Relaxed surfaces of BaSr7Nb4Ga4O24 (P-4)

Miller indices refer to the conventional cell with roughly a = 5.6 Å, c = 15.8 Å. A slab's termination, or an adsorbate's site, needn't be the most stable one. Unless it was free, the lattice is the bulk crystal's, which may come from another functional.

A (001) slab (1 Ba, 4 Ga, 4 Nb, 24 O and 7 Sr atoms), relaxed in r2SCAN with the first 20 atoms held:
40
Lattice="5.5871 0 0 0 5.5871 0 0 0 29.6753" pbc="T T F"
Nb 2.794 0 11.853
O 4.334 1.252 11.853
O 1.541 1.539 11.854
Ga 0 2.794 11.858
O 4.046 4.048 11.854
O 1.253 4.335 11.853
Sr 0 0 13.829
O 2.794 0 13.833
O 0 2.794 13.826
Sr 2.794 2.794 13.829
Ga 2.794 0 15.801
O 1.252 1.253 15.805
O 4.048 1.541 15.805
Nb 0 2.794 15.806
O 1.539 4.046 15.805
O 4.335 4.334 15.805
Sr 0 0 17.774
O 2.794 0 17.774
O 0 2.794 17.779
Sr 2.794 2.794 17.792
O 1.381 1.394 7.904
O 4.187 1.412 7.904
O 1.4 4.175 7.904
O 4.206 4.193 7.904
Ga 2.794 0 7.982
Nb 0 2.794 7.989
Sr 0 0 9.769
Sr 2.794 2.794 9.768
O 2.794 0 9.882
O 0 2.794 9.865
O 4.271 1.31 19.749
O 1.502 1.498 19.746
O 4.085 4.089 19.746
O 1.316 4.277 19.749
Nb 2.794 0 19.757
Ga 0 2.794 19.835
Sr 2.794 2.794 21.509
O 2.794 0 21.747
Ba 0 0 21.788
O 0 2.794 21.784

A (100) slab (2 Ba, 8 Ga, 8 Nb, 48 O and 14 Sr atoms), relaxed in r2SCAN with the first 32 atoms held:
80
Lattice="5.5871 0 0 0 15.8657 0 0 0 26.8397" pbc="T T F"
Sr 2.794 0 12.034
Ga 0 2.003 12.034
O 0 3.983 12.034
Sr 2.794 3.971 12.034
Nb 0 5.956 12.034
O 0 7.936 12.034
Sr 2.794 7.933 12.034
Ga 0 9.904 12.034
O 0 11.877 12.034
Sr 2.794 11.895 12.034
Nb 0 13.849 12.034
O 0 15.853 12.034
O 4.048 5.958 13.287
O 1.541 9.908 13.289
O 1.475 2.01 13.35
O 4.11 13.856 13.353
O 4.248 2.036 13.487
O 1.34 13.83 13.488
O 1.252 5.957 13.574
O 4.334 9.909 13.576
Ba 0 0 14.827
O 2.794 0.013 14.827
Nb 2.794 2.017 14.827
Sr 0 3.989 14.827
O 2.794 3.989 14.827
Ga 2.794 5.962 14.827
Sr 0 7.933 14.827
O 2.794 7.93 14.827
Nb 2.794 9.91 14.827
Sr 0 11.877 14.827
O 2.794 11.882 14.827
Ga 2.794 13.862 14.827
O 4.381 2.106 8.125
O 1.334 13.773 8.103
O 1.208 5.952 8.195
O 4.52 9.906 8.228
Ba 0.088 15.771 8.932
Sr 0.088 4.069 9.15
Sr 0.119 7.849 9.153
Sr 0.152 11.93 9.158
O 2.838 0.049 9.267
O 2.792 3.964 9.333
Ga 2.63 5.952 9.327
O 2.839 7.953 9.272
O 2.842 11.828 9.305
Ga 2.666 13.841 9.324
Nb 3.022 2.013 9.353
Nb 3.068 9.896 9.352
O 1.196 2.015 10.378
O 4.383 5.956 10.372
O 1.201 9.898 10.358
O 4.346 13.832 10.389
O 4 1.99 10.917
O 1.609 5.973 10.938
O 1.575 13.861 10.879
O 3.978 9.898 10.966
O 4.405 5.95 15.906
O 1.185 9.914 15.935
O 1.247 2.056 16.001
O 4.341 13.808 15.985
O 4.043 1.992 16.473
O 1.588 5.947 16.503
O 4.008 9.918 16.492
O 1.554 13.872 16.468
Nb 5.319 5.951 17.52
Ga 0.157 1.994 17.575
O 5.543 4.007 17.618
O 5.544 7.898 17.588
Ga 0.154 9.905 17.551
O 5.561 11.921 17.64
Nb 5.299 13.856 17.567
Sr 2.667 0.072 17.721
Sr 2.67 3.887 17.718
Sr 2.677 8.006 17.712
Sr 2.663 11.816 17.707
O 5.54 15.81 17.652
O 3.863 5.955 18.637
O 1.582 1.977 18.697
O 1.584 9.9 18.667
O 3.842 13.866 18.678

A (111) slab (3 Ba, 12 Ga, 12 Nb, 72 O and 21 Sr atoms), relaxed in r2SCAN with the first 49 atoms held:
120
Lattice="7.9014 0 0 3.9507 16.3502 0 0 0 27.7738" pbc="T T F"
Sr 3.951 6.743 11.731
Sr 7.901 6.743 11.731
O 5.926 14.906 11.727
O 9.877 14.931 11.734
O 3.95 0.563 12.144
Ga 1.975 0.512 12.215
Nb 5.926 0.525 12.218
O 6.128 8.66 12.209
O 9.675 8.66 12.207
O 7.902 0.524 12.301
O 1.975 2.433 12.693
O 5.926 2.438 12.694
Sr 3.951 10.571 12.684
Sr 7.901 10.588 12.688
O 7.903 4.398 12.974
Nb 1.975 4.348 13.17
Ga 5.926 4.353 13.171
O 5.845 12.465 13.156
O 9.957 12.465 13.155
O 3.949 4.3 13.366
O 1.975 6.269 13.648
O 5.926 6.263 13.647
Ba 3.951 14.441 13.647
Sr 7.901 14.441 13.647
O 3.952 8.233 13.927
O 2.088 0.042 14.131
O 5.814 0.041 14.135
Nb 5.926 8.184 14.125
Ga 9.877 8.179 14.124
O 7.9 8.134 14.323
Sr 3.951 1.944 14.607
Sr 7.901 1.961 14.611
O 5.926 10.098 14.602
O 9.877 10.093 14.6
O 7.9 12.04 14.97
O 1.771 3.871 15.086
O 6.13 3.871 15.088
Ga 5.926 12.02 15.08
Nb 9.877 12.007 15.077
O 3.953 11.986 15.187
Sr 3.951 5.789 15.564
Sr 7.901 5.789 15.564
O 5.926 13.976 15.567
O 9.877 13.951 15.561
O 2.178 7.705 16.043
O 5.724 7.706 16.04
Ga 9.877 15.908 16.048
O 3.95 15.959 15.978
Nb 5.926 15.921 16.051
O 6.011 16.174 7.722
O 7.751 1.391 8.186
Nb 1.804 1.459 8.412
O 4.083 1.467 8.427
O 9.955 9.946 8.503
Ga 5.909 1.743 8.572
O 1.928 3.43 8.808
O 6.017 3.505 8.961
Sr 8.114 11.542 9.118
Sr 3.784 11.56 9.137
O 3.984 5.328 9.228
O 5.908 13.41 9.329
O 9.913 13.426 9.309
Ga 1.976 5.268 9.417
O 7.887 5.329 9.533
Nb 5.888 5.374 9.485
Ba 7.91 15.315 9.548
O 2.002 7.151 9.83
O 5.912 7.26 9.817
Sr 3.918 15.246 9.822
Nb 9.858 9.044 10.134
O 7.855 9.238 10.116
O 1.817 1.007 10.239
O 6.088 0.908 10.256
Ga 5.94 9.081 10.405
O 3.989 9.185 10.412
O 5.93 11.033 10.594
Sr 3.881 2.93 10.667
Sr 7.918 2.99 10.769
O 9.868 11.052 10.878
O 3.964 12.987 11.22
Nb 5.937 12.989 11.201
Ga 9.881 12.985 11.229
O 2.169 4.773 11.256
O 5.736 4.888 11.29
O 7.897 12.95 11.315
O 7.901 15.932 16.11
O 2 1.514 16.427
O 5.899 1.5 16.477
Sr 3.919 9.545 16.534
Sr 7.95 9.495 16.535
O 3.966 3.455 16.84
Ga 1.966 3.364 16.987
Nb 5.936 3.377 17.032
O 6.022 11.46 17.001
O 9.775 11.618 17.045
O 7.888 3.295 17.11
O 1.947 5.284 17.33
Sr 3.973 13.582 17.53
O 5.966 5.293 17.704
Ba 7.959 13.659 17.7
O 7.869 7.139 17.855
Ga 5.917 7.304 17.875
O 10.001 15.471 17.976
O 5.842 15.622 17.968
O 3.998 7.032 18.109
Nb 2.005 7.161 18.109
Sr 7.831 0.929 18.241
Sr 3.895 1.093 18.242
O 9.866 9.063 18.362
O 5.91 9.111 18.486
Ga 9.87 10.832 18.736
Nb 5.96 11.1 18.823
O 5.776 2.813 18.903
O 2.082 2.92 18.894
O 3.82 11.153 18.907
Sr 3.801 4.696 19.145
Sr 8.099 4.696 19.142
O 8 11.113 19.076
O 5.857 12.828 19.362
O 1.915 6.292 19.76
